Relaxed structures: P63/mmc WSe2(0001) on F-43m AlSb(111)B

7 cells of WSe2(0001) on 4 of AlSb(111)B, with [1-540] along [10-1]; the film is strained by −0.1% and −0.1% in the plane and +0.4% along its normal. The learned potential PET-MAD placed the film on the substrate, for up to three pairs of terminations. DFT then relaxed up to 6 Å on each side of the interface, with the rest of the substrate held and the rest of the film rigid, and the same atoms of each slab alone.

The strained slab of P63/mmc WSe2(0001) alone (56 Se and 28 W atoms), relaxed in r2SCAN+rVV10:
84
Lattice="8.7189 0 0 4.3594 7.5508 0 0 0 38.4" pbc="T T F"
Se 6.25 0.341 7.622
Se 3.136 1.419 7.622
Se 8.741 2.498 7.622
Se 5.627 3.576 7.622
Se 11.232 4.655 7.622
Se 8.118 5.734 7.623
Se 5.004 6.813 7.622
W 8.117 0.7 9.288
W 5.003 1.778 9.288
W 1.889 2.857 9.288
W 7.494 3.936 9.288
W 4.38 5.015 9.288
W 9.985 6.093 9.288
W 6.871 7.172 9.288
Se 6.25 0.341 10.956
Se 3.136 1.419 10.956
Se 8.741 2.498 10.956
Se 5.627 3.577 10.956
Se 11.232 4.655 10.956
Se 8.118 5.734 10.956
Se 5.004 6.813 10.956
Se 8.107 0.694 14.245
Se 4.993 1.773 14.245
Se 1.879 2.852 14.245
Se 7.484 3.93 14.245
Se 4.37 5.009 14.245
Se 9.975 6.088 14.245
Se 6.861 7.166 14.245
W 6.238 0.334 15.913
W 3.124 1.413 15.913
W 8.729 2.491 15.913
W 5.615 3.57 15.913
W 11.22 4.649 15.913
W 8.106 5.727 15.913
W 4.992 6.806 15.913
Se 8.107 0.693 17.582
Se 4.993 1.772 17.582
Se 1.879 2.851 17.582
Se 7.484 3.929 17.582
Se 4.37 5.008 17.582
Se 9.975 6.087 17.582
Se 6.861 7.165 17.582
Se 6.241 0.328 20.816
Se 3.127 1.407 20.816
Se 8.732 2.486 20.816
Se 5.618 3.564 20.816
Se 11.223 4.643 20.816
Se 8.109 5.722 20.816
Se 4.995 6.8 20.816
W 8.109 0.688 22.483
W 4.995 1.766 22.483
W 1.882 2.845 22.483
W 7.487 3.924 22.483
W 4.373 5.003 22.483
W 9.978 6.081 22.483
W 6.864 7.16 22.483
Se 6.241 0.329 24.152
Se 3.127 1.407 24.152
Se 8.732 2.486 24.152
Se 5.618 3.565 24.152
Se 11.223 4.644 24.152
Se 8.11 5.722 24.152
Se 4.996 6.801 24.152
Se 8.116 0.694 27.468
Se 5.002 1.773 27.468
Se 1.888 2.852 27.468
Se 7.493 3.93 27.468
Se 4.379 5.009 27.468
Se 9.984 6.088 27.468
Se 6.87 7.166 27.468
W 6.247 0.333 29.129
W 3.133 1.412 29.129
W 8.738 2.491 29.129
W 5.624 3.57 29.129
W 11.229 4.648 29.129
W 8.115 5.727 29.129
W 5.001 6.806 29.129
Se 8.118 0.693 30.794
Se 5.004 1.772 30.794
Se 1.891 2.851 30.794
Se 7.495 3.929 30.794
Se 4.382 5.008 30.794
Se 9.987 6.087 30.794
Se 6.873 7.165 30.794

The interface (28 Al, 28 Sb, 56 Se and 28 W atoms), relaxed in r2SCAN+rVV10:
140
Lattice="8.7189 0 0 4.3594 7.5508 0 0 0 64.8" pbc="T T F"
Sb 10.893 6.286 6.899
Al 10.906 4.044 8.594
Al 8.959 7.416 8.595
Al 12.836 7.406 8.584
Sb 2.177 1.254 9.119
Al 6.551 3.777 9.525
Sb 6.549 1.226 9.815
Sb 4.338 5.048 9.816
Sb 8.759 5.053 9.819
Al 2.179 1.258 12.083
Al 6.539 1.267 12.452
Al 4.367 5.029 12.453
Al 8.71 5.029 12.455
Sb 4.359 2.517 13.234
Sb 8.719 2.517 13.234
Sb 6.539 6.292 13.234
Sb 10.899 6.292 13.234
Al 4.359 2.517 15.903
Al 8.719 2.517 15.903
Al 6.539 6.292 15.903
Al 10.899 6.292 15.903
Sb 0 0 16.793
Sb 4.359 0 16.793
Sb 2.18 3.775 16.793
Sb 6.539 3.775 16.793
Al 0 0 19.463
Al 4.359 0 19.463
Al 2.18 3.775 19.463
Al 6.539 3.775 19.463
Sb 2.18 1.258 20.353
Sb 6.539 1.258 20.353
Sb 4.359 5.034 20.353
Sb 8.719 5.034 20.353
Al 2.18 1.258 23.022
Al 6.539 1.258 23.022
Al 4.359 5.034 23.022
Al 8.719 5.034 23.022
Sb 4.359 2.517 23.912
Sb 8.719 2.517 23.912
Sb 6.539 6.292 23.912
Sb 10.899 6.292 23.912
Al 4.384 2.512 26.582
Al 8.726 2.521 26.579
Al 6.564 6.261 26.575
Al 10.915 6.285 26.598
Sb 6.554 3.761 27.437
Sb 0.059 0.007 27.459
Sb 4.346 0.004 27.49
Sb 2.199 3.736 27.489
Al 9.35 7.158 30.048
Al 12.509 7.154 30.006
Al 6.562 3.751 30.083
Al 10.927 4.448 30.06
Sb 6.592 1.303 31.228
Sb 8.661 4.949 31.286
Sb 4.472 4.974 31.28
Se 2.979 0.548 34.697
Se 6.088 1.634 34.724
Se 9.205 2.703 34.697
Se 3.599 3.777 34.713
Se 6.713 4.858 34.699
Se 9.836 5.945 34.702
Se 4.22 7.023 34.698
W 4.847 0.186 36.373
W 7.959 1.268 36.372
W 2.353 2.342 36.373
W 5.468 3.428 36.379
W 8.586 4.504 36.362
W 11.701 5.582 36.37
W 6.091 6.659 36.363
Se 2.976 0.542 38.035
Se 6.091 1.625 38.044
Se 9.204 2.707 38.036
Se 3.597 3.783 38.043
Se 6.72 4.866 38.036
Se 9.831 5.938 38.036
Se 4.227 7.019 38.036
Se 4.851 0.196 41.275
Se 7.965 1.274 41.275
Se 2.36 2.353 41.275
Se 5.474 3.432 41.275
Se 8.588 4.511 41.275
Se 11.702 5.589 41.275
Se 6.097 6.668 41.275
W 2.982 0.556 42.944
W 6.096 1.635 42.944
W 9.21 2.713 42.944
W 3.605 3.792 42.944
W 6.719 4.871 42.944
W 9.833 5.95 42.944
W 4.228 7.028 42.944
Se 4.851 0.197 44.612
Se 7.965 1.275 44.612
Se 2.36 2.354 44.612
Se 5.474 3.433 44.612
Se 8.588 4.511 44.612
Se 11.702 5.59 44.612
Se 6.097 6.669 44.612
Se 2.985 0.562 47.846
Se 6.099 1.64 47.846
Se 9.213 2.719 47.846
Se 3.608 3.798 47.846
Se 6.722 4.877 47.846
Se 9.836 5.955 47.846
Se 4.231 7.034 47.846
W 4.854 0.202 49.513
W 7.968 1.281 49.513
W 2.363 2.36 49.513
W 5.477 3.438 49.513
W 8.591 4.517 49.513
W 11.704 5.596 49.513
W 6.099 6.674 49.513
Se 2.986 0.561 51.182
Se 6.1 1.64 51.182
Se 9.213 2.719 51.182
Se 3.609 3.797 51.182
Se 6.722 4.876 51.182
Se 9.836 5.955 51.182
Se 4.231 7.033 51.182
Se 4.86 0.196 54.498
Se 7.974 1.274 54.498
Se 2.369 2.353 54.498
Se 5.483 3.432 54.498
Se 8.597 4.51 54.498
Se 11.711 5.589 54.498
Se 6.106 6.668 54.498
W 2.991 0.556 56.159
W 6.105 1.635 56.159
W 9.219 2.714 56.159
W 3.614 3.793 56.159
W 6.728 4.871 56.159
W 9.842 5.95 56.159
W 4.237 7.029 56.159
Se 4.863 0.197 57.824
Se 7.977 1.275 57.824
Se 2.372 2.354 57.824
Se 5.485 3.433 57.824
Se 8.599 4.511 57.824
Se 11.713 5.59 57.824
Se 6.108 6.669 57.824
